Relaxed structures: amorphous SiO2/HfO2 with an oxide layer of 50% B and 50% Ge

Each slab has the added oxide between SiO2 below and HfO2 above. Learned potentials melted, quenched and relaxed it. DFT then relaxed only its middle, for up to 12 steps.

A slab (B4Ge4Hf24O110Si24), relaxed in r2SCAN:
166
Lattice="10.5 0 0 0 10.5 0 0 0 29" pbc="T T F"
O 8.124 0.929 5.352
O 7.974 6.078 5.496
O 0.269 1.223 5.624
O 9.106 3.44 5.553
O 7.489 8.835 5.569
O 5.513 0.102 5.665
Si 9.298 1.867 5.99
Si 7.098 10.354 6.014
O 2.879 0.58 6.164
Si 7.268 7.373 6.25
O 4.642 2.486 6.257
Si 8.251 4.642 6.275
O 5.643 7.14 6.289
O 1.047 9.253 6.429
Si 1.318 0.357 6.545
Si 4.408 0.924 6.549
O 6.774 4.021 6.475
O 4.247 4.987 6.512
O 2.831 7.26 6.608
Si 5.257 3.793 6.943
Si 4.265 6.544 6.932
Si 1.547 7.996 7.335
O 7.22 0.104 7.626
O 9.171 1.807 7.611
O 0.276 7.023 7.618
O 9.016 5.047 7.664
O 8.074 7.434 7.683
O 4.71 0.629 8.139
O 1.049 0.831 8.082
Si 9.333 6.546 8.238
O 5.75 8.758 8.442
O 5.366 3.629 8.556
O 4.401 6.579 8.554
O 2.059 8.61 8.743
Si 6.03 10.327 8.68
Si 10.263 1.562 8.763
O 2.837 3.448 9.116
O 0.251 2.945 9.424
Si 5.338 7.517 9.429
Si 4.357 3.651 9.801
O 9.276 6.506 9.84
O 9.366 0.766 9.897
O 6.626 6.662 9.922
O 10.388 9.02 9.899
O 6.327 0.364 10.179
Si 1.588 3.42 10.172
Si 1.442 8.813 10.219
O 7.939 8.762 10.368
Si 8.005 7.142 10.613
Si 9.171 9.809 10.577
O 4.469 4.977 10.73
O 4.843 2.464 10.806
O 1.365 4.875 10.819
O 4.417 7.697 10.764
O 2.018 10.129 10.991
O 1.457 7.505 11.151
O 2.015 2.331 11.292
Si 5.786 1.303 11.387
Si 4.397 6.307 11.665
Si 1.546 6.075 11.888
Si 1.803 0.905 11.993
O 8.129 6.6 12.137
O 7.173 1.813 12.195
O 9.199 9.794 12.198
O 4.93 0.434 12.439
O 3.045 6.11 12.519
O 0.305 0.924 12.576
O 5.642 6.526 12.631
B 10.2 10.266 12.977
O 0.473 5.88 13.073
O 2.76 0.793 13.287
Si 7.049 6.794 13.335
O 6.759 2.513 13.426
B 4.089 0.792 13.46
O 7.422 8.264 13.89
O 0.183 9.595 14.039
O 4.614 1.124 14.682
O 7.005 5.837 14.669
Ge 0.507 5.921 14.836
O 7.59 0.134 14.898
O 4.611 6.176 14.937
Ge 7.383 1.842 14.994
Ge 0.383 8.348 15.235
O 3.84 3.301 15.279
O 1.96 5.089 15.349
Si 7.57 9.068 15.272
B 4.734 2.294 15.364
B 5.839 5.681 15.36
O 9.723 5.045 15.56
O 8.739 2.588 15.696
Ge 3.645 5.008 15.823
O 9.063 8.734 16.035
O 1.838 8.885 16.001
O 5.973 2.343 16.075
O 6.382 8.575 16.233
O 5.649 4.891 16.468
Hf 9.348 3.863 17.14
O 3.345 5.276 17.588
O 3.93 7.831 17.735
O 7.753 4.993 17.801
O 0.487 10.338 17.85
O 3.955 10.38 17.824
O 0.496 5.056 17.904
O 0.413 7.823 17.881
O 3.971 2.822 17.999
Hf 6.069 3.586 18.038
Hf 2.22 8.956 17.972
Hf 5.547 9.056 17.973
O 7.484 10.053 17.982
O 0.306 2.591 18.056
Hf 9.363 9.165 18.076
O 7.87 2.53 18.261
Hf 2.087 3.739 18.334
Hf 3.944 6.429 19.218
O 5.906 7.452 19.187
Hf 3.978 1.225 19.341
Hf 0.391 6.398 19.34
O 8.924 7.617 19.298
Hf 7.363 0.965 19.405
Hf 0.619 1.08 19.389
Hf 7.53 6.162 19.411
O 2.233 7.493 19.526
O 5.761 2.202 19.563
O 5.703 4.94 19.647
O 2.229 2.286 19.736
O 9.274 0.05 19.799
O 5.669 10.219 19.814
O 2.208 10.265 19.781
O 2.254 5.003 19.867
O 9.262 5.101 19.945
O 0.476 0.936 21.495
O 3.975 0.943 21.491
O 7.476 0.943 21.493
O 0.479 6.186 21.498
O 3.976 6.195 21.496
O 7.475 6.196 21.498
O 0.478 3.66 21.689
O 3.977 3.668 21.692
O 7.48 3.67 21.686
O 0.476 8.91 21.68
O 3.977 8.917 21.693
O 7.475 8.917 21.692
Hf 2.226 4.782 21.981
Hf 5.728 4.786 21.977
Hf 9.23 4.784 21.98
Hf 2.225 10.03 21.973
Hf 5.726 10.034 21.979
Hf 9.227 10.033 21.974
Hf 0.476 2.193 23.08
Hf 3.975 2.195 23.077
Hf 7.477 2.199 23.076
Hf 0.476 7.448 23.078
Hf 3.976 7.446 23.082
Hf 7.476 7.449 23.083
O 2.225 0.9 23.445
O 5.723 0.905 23.448
O 9.225 0.903 23.447
O 2.224 3.342 23.509
O 5.729 3.346 23.501
O 9.227 3.345 23.506
O 2.229 6.153 23.452
O 5.724 6.155 23.451
O 9.227 6.155 23.451
O 2.221 8.595 23.504
O 5.727 8.597 23.51
O 9.23 8.597 23.503

A slab (B4Ge4Hf24O110Si24), relaxed in r2SCAN:
166
Lattice="10.5 0 0 0 10.5 0 0 0 29" pbc="T T F"
O 7.371 4.934 5.346
O 4.651 5.591 5.318
O 6.246 7.569 5.532
O 1.428 1.684 5.593
O 9.384 2.866 5.587
O 2.756 3.813 5.554
Si 6.162 5.963 5.835
O 9.777 0.232 5.857
O 4.251 1.66 6.019
Si 3.29 5.213 6.136
O 2.093 6.323 6.149
Si 10.389 1.69 6.161
Si 2.782 2.344 6.242
O 6.855 2.518 6.197
Si 8.045 3.649 6.174
O 6.211 10.37 6.158
O 8.3 8.687 6.306
O 0.492 8.458 6.496
Si 6.706 8.83 6.478
Si 5.757 1.38 6.633
Si 9.676 9.382 6.741
Si 1.117 7.121 7.187
O 6.214 5.723 7.44
O 8.59 4.231 7.614
O 3.717 4.89 7.666
O 10.267 6.33 7.673
O 10.495 1.789 7.793
O 2.528 2.356 7.86
O 6.161 8.542 7.975
O 5.701 1.542 8.245
O 9.468 9.701 8.312
Si 9.78 4.975 8.439
O 0.676 4.146 8.478
Si 5.046 5.304 8.472
O 2.06 7.514 8.458
Si 1.121 2.605 8.634
O 5.507 4.034 9.292
Si 5.274 8.197 9.261
O 3.903 9.104 9.257
O 4.807 6.639 9.365
Si 5.538 2.457 9.597
Si 2.392 8.599 9.67
O 1.069 9.59 9.73
Si 9.999 9.074 9.777
O 9.193 5.238 9.904
O 1.163 2.328 10.198
O 4.152 2.013 10.286
O 10.29 7.494 10.35
O 6.314 8.46 10.451
O 6.663 2.433 10.792
O 8.785 9.578 10.776
Si 10.186 5.948 10.974
O 0.937 4.878 11.166
O 2.63 8.289 11.279
Si 1.134 3.279 11.53
Si 7.4 9.031 11.478
Si 3.709 1.858 11.832
O 3.081 0.383 11.956
O 2.585 2.974 12.202
O 10.392 2.617 12.343
Si 6.509 2.693 12.41
O 9.518 5.917 12.421
O 6.526 10.058 12.39
O 7.783 7.844 12.492
Si 2.997 9.36 12.471
O 5.034 2.059 12.777
O 7.837 1.997 13.02
O 6.536 4.2 13.06
O 4.452 9.026 13.125
Si 8.812 6.997 13.384
B 5.677 9.581 13.376
Si 9.346 2.224 13.504
O 1.829 9.384 13.589
O 9.958 7.939 13.989
O 1.249 4.403 14.121
O 9.749 0.954 14.411
O 9.425 3.55 14.51
O 8.013 6.224 14.536
Ge 6.66 5.104 14.581
O 5.228 6.105 14.682
Ge 0.982 8.369 14.713
O 6.162 9.648 14.653
B 0.115 4.025 14.837
O 2.108 7.103 15.085
B 1.879 4.425 15.377
O 3.111 4.545 15.827
B 6.001 9.135 15.903
Hf 3.862 6.587 15.959
O 0.654 4.135 16.138
O 6.866 4.331 16.106
O 0.301 9.239 16.1
Hf 9.028 0.441 16.188
O 4.866 8.464 16.347
O 7.666 1.783 16.377
O 7.183 9.326 16.638
Ge 7.409 3.212 17.399
O 10.039 1.59 17.489
O 4.679 5.745 17.64
O 2.43 7.711 17.741
O 5.265 0.171 17.933
O 2.199 2.465 17.854
O 5.703 3.082 18.049
O 8.927 4.226 17.991
O 9.155 9.812 18.039
O 2.292 10.214 17.991
Hf 3.756 3.791 18.141
O 1.998 4.932 18.128
Hf 0.714 8.953 18.087
Hf 0.454 3.495 18.214
O 8.289 7.355 18.411
Ge 7.5 8.916 18.392
Hf 4.036 9.06 18.371
O 5.928 8.167 18.829
O 7.672 2.108 19.053
O 0.309 7.317 19.221
Hf 9.297 0.933 19.406
Hf 5.696 1.327 19.377
Hf 9.05 5.866 19.383
Hf 2.107 6.385 19.439
Hf 2.229 1.114 19.453
Hf 5.46 6.291 19.461
O 3.912 2.308 19.628
O 0.4 2.193 19.779
O 3.803 7.502 19.803
O 0.476 10.114 19.848
O 7.422 10.12 19.807
O 0.288 4.845 19.893
O 3.893 4.921 19.905
O 7.215 5.219 19.91
O 3.843 10.258 20.003
O 5.598 0.85 21.556
O 2.103 0.851 21.562
O 9.107 0.853 21.554
O 2.104 6.1 21.558
O 5.601 6.1 21.558
O 9.105 6.103 21.556
O 5.599 3.579 21.747
O 9.101 3.581 21.749
O 2.102 3.578 21.752
O 2.104 8.826 21.75
O 5.6 8.829 21.754
O 9.104 8.832 21.75
Hf 0.351 4.697 22.042
Hf 3.85 4.698 22.043
Hf 7.35 4.698 22.042
Hf 0.355 9.949 22.043
Hf 3.851 9.947 22.047
Hf 7.352 9.946 22.041
Hf 2.101 2.113 23.144
Hf 5.6 2.112 23.137
Hf 9.101 2.111 23.137
Hf 2.102 7.362 23.141
Hf 5.601 7.361 23.142
Hf 9.103 7.364 23.138
O 0.352 0.823 23.514
O 3.853 0.824 23.516
O 7.353 0.822 23.507
O 0.352 6.074 23.51
O 3.851 6.073 23.514
O 7.353 6.073 23.51
O 0.349 3.264 23.567
O 3.851 3.265 23.57
O 7.348 3.262 23.563
O 0.352 8.516 23.568
O 3.85 8.514 23.574
O 7.352 8.514 23.567

A slab (B4Ge4Hf24O110Si24), relaxed in r2SCAN:
166
Lattice="10.5 0 0 0 10.5 0 0 0 29" pbc="T T F"
O 0.847 8.879 5.127
O 0.932 1.259 5.343
O 0.265 6.257 5.454
O 2.784 7.264 5.469
Si 1.23 7.497 5.897
O 1.045 3.868 6.048
Si 0.783 10.255 5.978
O 8.918 4.305 6.116
O 5.348 8.243 6.079
O 4.71 5.647 6.207
Si 4.135 7.156 6.326
Si 10.377 4.962 6.361
Si 1.398 2.364 6.471
O 9.794 10.191 6.574
O 8.168 1.87 6.697
O 2.973 2.084 6.773
O 4.761 0.127 6.863
O 6.418 3.913 6.894
O 2.071 10.156 6.996
Si 7.937 3.423 7.071
Si 5.804 9.42 7.147
O 7.31 9.97 7.079
Si 8.584 0.428 7.321
Si 3.33 0.616 7.403
Si 5.347 4.935 7.523
O 1.03 7.616 7.526
O 0.608 2.029 7.853
O 10.328 5.417 7.923
O 3.703 7.353 7.885
O 4.253 4.157 8.432
O 5.888 6.121 8.545
O 8.192 3.64 8.644
Si 0.256 6.779 8.691
O 5.713 8.797 8.651
O 9.165 0.664 8.843
Si 4.938 7.411 8.941
O 3.46 0.611 9.01
Si 10.414 1.646 9.252
O 9.446 7.431 9.385
O 1.343 6.594 9.86
Si 4.249 3.507 9.984
O 1.004 0.821 10.093
O 10.123 3.001 10.111
Si 8.7 3.786 10.149
Si 2.592 1.127 10.27
O 2.848 2.736 10.282
O 5.362 2.344 10.424
O 4.421 7.306 10.464
O 8.626 5.315 10.716
Si 8.971 6.92 10.869
O 7.766 2.827 11.025
O 4.388 4.741 11.013
O 6.894 0.15 11.204
O 7.79 7.955 11.331
Si 6.589 1.772 11.35
Si 1.313 7.177 11.379
O 1.751 8.72 11.476
O 2.919 0.274 11.599
Si 4.04 6.206 11.6
O 10.268 6.988 11.88
Si 7.699 9.454 12.036
O 2.481 6.306 12.084
B 1.903 9.941 12.063
O 9.226 9.906 12.262
O 4.91 6.526 12.919
O 6.529 1.99 12.977
O 9.256 1.933 13.13
O 1.158 10.363 13.116
Ge 10.037 0.354 13.532
O 7.008 9.241 13.525
Si 7.866 2.457 13.788
O 4.426 4.313 14.136
O 7.745 4.02 14.184
O 2.496 2.236 14.271
Si 4.794 5.891 14.403
B 1.294 2.392 14.894
O 0.418 1.322 15.01
Ge 3.932 2.908 15.015
O 9.239 10.144 15.048
O 6.266 5.997 15.081
Ge 7.695 9.214 15.128
O 7.896 1.73 15.269
O 5.05 1.641 15.376
O 3.743 6.648 15.364
Si 7.211 4.771 15.55
O 0.904 3.5 15.575
O 8.285 7.813 15.896
O 6.274 9.779 16.152
O 8.489 5.205 16.413
O 0.988 7.349 16.405
O 6.225 3.789 16.456
Hf 9.569 1.367 16.623
O 3.442 3.417 16.629
Hf 6.466 1.772 16.727
Hf 9.643 6.821 16.942
Hf 2.826 7.247 17.011
B 5.59 9.338 17.287
Hf 1.554 3.884 17.421
O 4.313 8.799 17.365
O 8.378 0.127 17.567
O 8.377 2.678 17.561
O 0.109 5.126 17.84
O 2.885 5.498 17.891
O 0.514 2.05 17.963
O 5.297 2.181 18.318
Hf 4.476 4.17 18.308
O 5.578 5.789 18.44
O 9.714 8.448 18.452
O 6.029 9.652 18.55
Hf 8.985 4.139 18.781
O 8.627 6.285 18.805
O 2.346 8.242 18.93
O 2.544 3.211 19.13
Hf 8.028 10.062 19.433
B 9.043 7.516 19.454
Hf 4.092 9.184 19.574
O 2.034 0.154 19.85
O 7.373 4.324 19.851
O 7.737 8.036 19.857
Hf 0.747 9.076 19.861
O 7.211 1.229 19.952
Hf 1.233 2.019 19.953
Hf 6.681 6.178 19.977
Ge 5.66 1.995 20.084
O 9.931 0.179 20.181
O 10.225 3.496 20.197
O 4.91 3.62 20.303
O 4.927 7.575 20.32
O 4.661 0.523 20.366
O 10.085 7.428 20.43
O 3.247 2.166 21.967
O 8.494 2.164 21.964
O 3.242 5.657 21.969
O 8.492 5.657 21.971
O 3.246 9.156 21.971
O 8.494 9.154 21.969
O 0.52 2.16 22.164
O 5.771 2.159 22.159
O 0.518 5.659 22.172
O 5.769 5.658 22.166
O 0.52 9.157 22.167
O 5.77 9.157 22.164
Hf 4.658 0.409 22.453
Hf 9.908 0.409 22.451
Hf 4.654 3.908 22.452
Hf 9.905 3.908 22.456
Hf 4.655 7.406 22.453
Hf 9.905 7.408 22.459
Hf 7.242 2.159 23.548
Hf 1.992 2.159 23.551
Hf 1.991 5.657 23.556
Hf 7.24 5.657 23.554
Hf 1.991 9.157 23.554
Hf 7.24 9.157 23.552
O 3.285 0.41 23.923
O 8.534 0.411 23.918
O 3.283 3.908 23.926
O 8.534 3.907 23.928
O 3.282 7.407 23.924
O 8.532 7.408 23.929
O 0.845 0.409 23.977
O 6.095 0.41 23.977
O 0.842 3.907 23.983
O 6.092 3.907 23.977
O 0.842 7.41 23.987
O 6.092 7.409 23.98
